Relaxed structures from a DFT study of these cases:
- the step along [011] on the (100) surface of Pb (Fm-3m); unreconstructed, one layer high, from the vicinal (9 -1 1) surface with terraces 15.7 Å wide
- the (9 -1 1) surface of Pb (Fm-3m); unreconstructed, vicinal to (100)

They can include metastable forms, forms that only their symmetry keeps from distorting, and reference structures, such as a clean host or a free molecule. Many lattices were held, and may come from another functional.

A slab (33 Pb atoms), relaxed in PBEsol:
33
Lattice="3.4857 0 0 1.7428 15.878 0 0 0 29.3" pbc="T T F"
Pb 3.486 8.544 6.166
Pb 3.486 11.869 6.557
Pb 3.486 15.312 7.102
Pb 1.743 2.823 7.656
Pb 1.743 6.369 8.093
Pb 1.743 9.807 8.667
Pb 1.743 13.209 9.141
Pb 3.486 0.741 9.687
Pb 3.486 4.15 10.225
Pb 3.486 7.567 10.812
Pb 3.486 11.055 11.402
Pb 3.486 14.517 11.962
Pb 1.743 2.117 12.479
Pb 1.743 5.571 13.018
Pb 1.743 9.015 13.581
Pb 1.743 12.442 14.09
Pb 0 0 14.65
Pb 3.486 3.436 15.21
Pb 3.486 6.863 15.719
Pb 3.486 10.307 16.282
Pb 3.486 13.761 16.821
Pb 1.743 1.361 17.338
Pb 1.743 4.823 17.898
Pb 1.743 8.311 18.488
Pb 1.743 11.728 19.075
Pb 1.743 15.137 19.613
Pb 3.486 2.669 20.159
Pb 3.486 6.072 20.633
Pb 3.486 9.509 21.207
Pb 3.486 13.055 21.644
Pb 1.743 0.566 22.198
Pb 1.743 4.009 22.743
Pb 1.743 7.334 23.134

A slab (3 Pb atoms), relaxed in PBEsol:
3
Lattice="3.4857 0 0 0 3.4857 0 0 0 16.9" pbc="T T F"
Pb 0 0 6.084
Pb 1.743 1.743 8.45
Pb 0 0 10.816

A slab (4 Pb atoms), relaxed in PBEsol:
4
Lattice="3.4857 0 0 0 3.4857 0 0 0 19.4" pbc="T T F"
Pb 0 0 6.086
Pb 1.743 1.743 8.388
Pb 0 0 11.012
Pb 1.743 1.743 13.314

A slab (5 Pb atoms), relaxed in PBEsol:
5
Lattice="3.4857 0 0 0 3.4857 0 0 0 21.9" pbc="T T F"
Pb 0 0 6.12
Pb 1.743 1.743 8.438
Pb 0 0 10.95
Pb 1.743 1.743 13.462
Pb 0 0 15.78

A slab (6 Pb atoms), relaxed in PBEsol:
6
Lattice="3.4857 0 0 0 3.4857 0 0 0 24.3" pbc="T T F"
Pb 0 0 6.093
Pb 1.743 1.743 8.38
Pb 0 0 10.945
Pb 1.743 1.743 13.355
Pb 0 0 15.92
Pb 1.743 1.743 18.207

A slab (7 Pb atoms), relaxed in PBEsol:
7
Lattice="3.4857 0 0 0 3.4857 0 0 0 26.8" pbc="T T F"
Pb 0 0 6.057
Pb 1.743 1.743 8.396
Pb 0 0 10.946
Pb 1.743 1.743 13.4
Pb 0 0 15.854
Pb 1.743 1.743 18.404
Pb 0 0 20.743

A slab (8 Pb atoms), relaxed in PBEsol:
8
Lattice="3.4857 0 0 0 3.4857 0 0 0 29.3" pbc="T T F"
Pb 0 0 6.118
Pb 1.743 1.743 8.414
Pb 0 0 10.982
Pb 1.743 1.743 13.394
Pb 0 0 15.906
Pb 1.743 1.743 18.318
Pb 0 0 20.886
Pb 1.743 1.743 23.182

A slab (9 Pb atoms), relaxed in PBEsol:
9
Lattice="3.4857 0 0 0 3.4857 0 0 0 31.7" pbc="T T F"
Pb 0 0 6.051
Pb 1.743 1.743 8.374
Pb 0 0 10.929
Pb 1.743 1.743 13.388
Pb 0 0 15.85
Pb 1.743 1.743 18.312
Pb 0 0 20.771
Pb 1.743 1.743 23.326
Pb 0 0 25.649

A slab (10 Pb atoms), relaxed in PBEsol:
10
Lattice="3.4857 0 0 0 3.4857 0 0 0 34.2" pbc="T T F"
Pb 0 0 6.094
Pb 1.743 1.743 8.393
Pb 0 0 10.953
Pb 1.743 1.743 13.382
Pb 0 0 15.889
Pb 1.743 1.743 18.311
Pb 0 0 20.818
Pb 1.743 1.743 23.247
Pb 0 0 25.807
Pb 1.743 1.743 28.106

A slab (11 Pb atoms), relaxed in PBEsol:
11
Lattice="3.4857 0 0 0 3.4857 0 0 0 36.6" pbc="T T F"
Pb 0 0 6.054
Pb 1.743 1.743 8.365
Pb 0 0 10.909
Pb 1.743 1.743 13.363
Pb 0 0 15.838
Pb 1.743 1.743 18.3
Pb 0 0 20.762
Pb 1.743 1.743 23.237
Pb 0 0 25.691
Pb 1.743 1.743 28.235
Pb 0 0 30.546

A slab (24 Pb atoms), relaxed in PBEsol:
24
Lattice="3.4857 0 0 1.7428 15.878 0 0 0 24.4" pbc="T T F"
Pb 1.743 8.194 6.206
Pb 1.743 11.5 6.569
Pb 1.743 14.908 7.14
Pb 3.486 2.444 7.679
Pb 3.486 5.991 8.067
Pb 3.486 9.445 8.696
Pb 3.486 12.851 9.157
Pb 1.743 0.378 9.71
Pb 1.743 3.784 10.212
Pb 1.743 7.179 10.781
Pb 1.743 10.642 11.415
Pb 1.743 14.097 11.952
Pb 3.486 1.781 12.448
Pb 3.486 5.236 12.985
Pb 3.486 8.699 13.619
Pb 3.486 12.094 14.188
Pb 3.486 15.5 14.69
Pb 1.743 3.027 15.243
Pb 1.743 6.433 15.704
Pb 1.743 9.887 16.333
Pb 1.743 13.434 16.721
Pb 3.486 0.97 17.26
Pb 3.486 4.378 17.831
Pb 3.486 7.684 18.194
